Relaxed point defects in Mo4S8Ge (F-43m)

Each is one defect in a periodic cell, named by the atoms that it adds and removes. Nearby atoms may have rearranged, and its site needn't be the most stable one. Unless it was free, the lattice is the bulk crystal's, which may come from another functional.

One Mo vacancy (Ge6Mo23S48), relaxed in r2SCAN+rVV10:
77
Lattice="9.7375 -4.8688 4.8688 -4.8688 4.8688 9.7375 -19.475 4.8688 24.3438" pbc="T T T"
Ge 0.06 0.047 4.88
Mo -3.868 0.978 5.836
S 1.321 -1.318 6.187
S -1.309 1.307 6.186
S 6.202 -3.581 8.406
S 3.566 -1.314 8.428
S -3.559 1.295 8.414
Mo 0.981 -0.979 8.761
Mo -0.982 0.987 8.751
Mo -3.917 3.89 8.762
Mo -0.99 -0.97 10.721
Mo 0.97 0.992 10.715
Mo -5.844 3.889 10.687
S -1.327 1.329 11.032
S -3.604 3.709 11.002
S 1.3 -1.299 11.053
S -6.189 1.295 11.051
S -1.313 -1.309 13.301
S 3.551 -1.322 13.286
S -3.562 1.32 13.298
S 1.298 1.308 13.285
S -6.145 3.581 13.299
Mo -5.846 0.985 13.632
Mo -8.744 3.877 13.627
Ge -0.005 -0.005 14.604
Mo -3.881 0.984 15.594
Mo -10.71 3.889 15.591
S 1.298 -1.324 15.918
S -6.172 1.313 15.923
S -1.299 1.307 15.917
S -8.419 3.558 15.918
S -1.301 -1.316 18.175
S -8.415 1.312 18.177
S -3.55 1.317 18.163
S -11.045 3.556 18.166
S -6.175 3.562 18.165
Mo -0.966 0.979 18.487
Mo -13.619 3.889 18.501
Ge -4.812 0.01 19.53
Ge -9.742 4.856 19.472
Mo -8.736 0.971 20.465
Mo -15.583 3.877 20.467
Mo -13.637 5.847 20.475
S -3.546 -1.273 20.797
S -6.176 1.32 20.792
S -1.287 1.313 20.778
S -13.292 3.558 20.792
S -8.428 3.561 20.792
S -8.425 1.311 23.045
S -11.049 3.564 23.045
S -13.284 6.176 23.034
S -3.562 1.312 23.057
S -15.913 3.583 23.063
Mo -5.854 0.98 23.377
Mo -8.754 3.89 23.37
Ge -14.594 4.919 24.399
Mo -10.715 3.891 25.334
S -11.059 1.308 25.641
S -6.198 1.289 25.675
S -13.284 3.553 25.657
S -8.431 3.557 25.668
S -15.876 6.185 25.665
S -15.903 3.567 27.903
S -11.014 3.559 27.93
S -18.149 6.183 27.943
S -8.472 1.261 28.055
Mo -10.712 0.947 28.237
Mo -13.609 3.889 28.228
Mo -15.576 5.851 28.24
Mo -15.569 3.88 30.197
S -10.891 1.261 30.477
S -13.27 3.542 30.51
S -15.893 6.17 30.533
S -11.036 3.554 32.778
S -18.167 6.18 32.767
Ge -14.606 4.864 34.075
S -13.292 3.546 35.379
